Relaxed structures: CdSe0.3125Te0.6875/In0.75Al0.25As0.75Sb0.25 on CdSe0.6875Te0.3125(110)

Each layer is strained to the substrate's lattice, and an alloy is one quasirandom cell.

Bulk In0.75Al0.25As0.75Sb0.25, strained in its (110) plane (4 Al, 12 As, 12 In and 4 Sb atoms), relaxed in r2SCAN+rVV10:
32
Lattice="8.8303 0 0 0 12.488 0 0 0 8.4837" pbc="T T T"
As 2.173 10.864 1.02
In 0.098 0.05 1.057
As 2.191 4.625 1.107
As 6.643 4.642 1.101
In 0.012 6.191 1.145
In 4.406 6.161 1.125
Sb 6.641 10.941 1.105
In 4.3 12.468 1.154
In 2.187 3.047 3.25
In 6.646 3.031 3.236
As 4.404 7.809 3.207
In 2.18 9.339 3.241
As 0.027 1.487 3.291
As 4.389 1.515 3.312
As 0.018 7.73 3.306
In 6.655 9.262 3.321
Al 0.025 6.174 5.211
In 4.39 6.155 5.248
As 6.64 11.144 5.229
Al 4.405 12.412 5.215
Al 0.014 0.003 5.291
As 2.089 4.763 5.252
As 6.738 4.777 5.265
As 2.192 11.065 5.338
As 0.019 1.509 7.305
Sb 4.404 1.553 7.319
Sb 0.112 7.83 7.312
In 6.644 9.45 7.261
In 2.102 3.173 7.363
In 6.735 3.154 7.379
Sb 4.303 7.92 7.406
Al 2.184 9.567 7.368

A superlattice of the two layers (8 Al, 24 As, 32 Cd, 24 In, 8 Sb, 10 Se and 22 Te atoms), relaxed in r2SCAN:
128
Lattice="8.8303 0 0 0 12.488 0 0 0 35.5254" pbc="T T T"
Cd 0.011 6.177 0.993
Cd 4.4 0.037 1.109
Cd 0.003 0.225 1.091
Se 2.185 4.581 1.106
Se 6.65 4.606 1.123
Te 2.151 10.829 1.109
Cd 4.409 6.155 1.161
Te 6.669 10.907 1.267
Cd 2.115 3.104 3.326
Se 8.807 1.562 3.401
Cd 6.708 3.19 3.42
Te 8.812 7.571 3.429
Cd 2.298 9.137 3.404
Te 4.431 1.557 3.452
Se 4.431 7.564 3.451
Cd 6.528 9.17 3.467
Cd 0.009 0.082 5.619
Te 2.217 4.548 5.731
Se 6.609 4.545 5.734
Cd 4.502 6.155 5.696
Te 2.196 10.804 5.679
Te 6.634 10.831 5.725
Cd 4.404 0.019 5.785
Cd 8.738 6.093 5.786
Te 4.436 1.536 8.128
Te 8.814 1.5 8.082
Cd 6.635 3.257 8.088
Te 4.428 7.598 8.111
Te 8.821 7.603 8.122
Cd 2.207 9.304 8.061
Cd 6.628 9.319 8.075
Cd 2.2 3.187 8.187
Se 2.214 4.586 10.436
Se 6.617 4.552 10.439
Cd 8.817 6.028 10.436
Te 6.64 10.803 10.428
Cd 4.42 12.458 10.434
Cd 8.827 0.044 10.505
Cd 4.431 6.075 10.494
Te 2.194 10.787 10.452
Cd 2.119 3.066 12.604
Te 4.437 1.526 12.748
Se 8.804 1.534 12.704
Cd 6.706 3.163 12.727
Se 4.426 7.573 12.7
Cd 6.525 9.177 12.686
Te 8.816 7.585 12.757
Cd 2.302 9.161 12.751
Cd 0.018 0.051 14.921
Cd 4.494 6.116 14.92
Te 2.215 4.51 15.009
Se 6.615 4.526 15.036
Te 6.636 10.813 14.956
Cd 8.749 6.073 15.106
Te 2.193 10.775 15.057
Cd 4.399 12.473 15.087
Te 4.389 7.632 17.317
Cd 6.619 9.336 17.332
Te 0.002 1.528 17.361
Te 4.416 1.539 17.432
Cd 6.629 3.311 17.442
Te 0.029 7.647 17.434
Cd 2.205 3.272 17.536
Cd 2.218 9.451 17.561
Sb 6.62 10.913 19.568
As 2.212 4.705 19.713
As 6.619 4.682 19.682
As 2.205 10.953 19.703
In 8.822 6.148 19.85
In 4.423 6.174 19.781
In 0.068 12.477 19.785
In 4.342 12.485 19.819
In 2.189 3.126 21.833
In 6.643 3.112 21.826
As 4.404 7.915 21.771
As 0.018 1.569 21.905
As 4.398 1.6 21.909
As 0.015 7.829 21.892
In 2.183 9.435 21.88
In 6.653 9.371 21.876
Al 4.408 0.005 23.811
As 2.085 4.841 23.842
In 4.389 6.242 23.81
Al 0.024 6.263 23.792
As 6.641 11.224 23.819
Al 0.01 0.092 23.907
As 6.741 4.864 23.851
As 2.192 11.155 23.965
As 0.016 1.6 25.91
Sb 4.406 1.645 25.899
Sb 0.117 7.917 25.89
In 6.643 9.528 25.853
In 6.735 3.246 25.968
In 2.103 3.262 25.96
Sb 4.301 7.997 25.985
Al 2.187 9.652 25.972
In 0.093 0.133 28.139
As 2.173 10.954 28.091
In 4.3 0.068 28.211
As 2.191 4.714 28.187
As 6.642 4.73 28.174
In 4.407 6.25 28.203
In 0.01 6.278 28.2
Sb 6.637 11.021 28.187
In 2.192 3.143 30.334
In 6.644 3.117 30.307
As 0.017 7.818 30.348
As 4.403 7.893 30.292
In 2.182 9.424 30.296
As 0.029 1.576 30.366
As 4.389 1.598 30.366
In 6.652 9.351 30.415
Al 4.409 0.022 32.275
As 2.095 4.871 32.337
As 6.737 4.884 32.324
Al 0.019 6.273 32.255
As 6.637 11.23 32.343
Al 0.009 0.092 32.364
In 4.399 6.278 32.369
As 2.198 11.157 32.378
In 2.103 3.168 34.349
Sb 0.105 7.894 34.349
In 6.645 9.501 34.342
Al 2.192 9.551 34.294
Sb 4.418 1.61 34.387
As 8.829 1.574 34.372
In 6.729 3.183 34.351
Sb 4.316 7.975 34.576
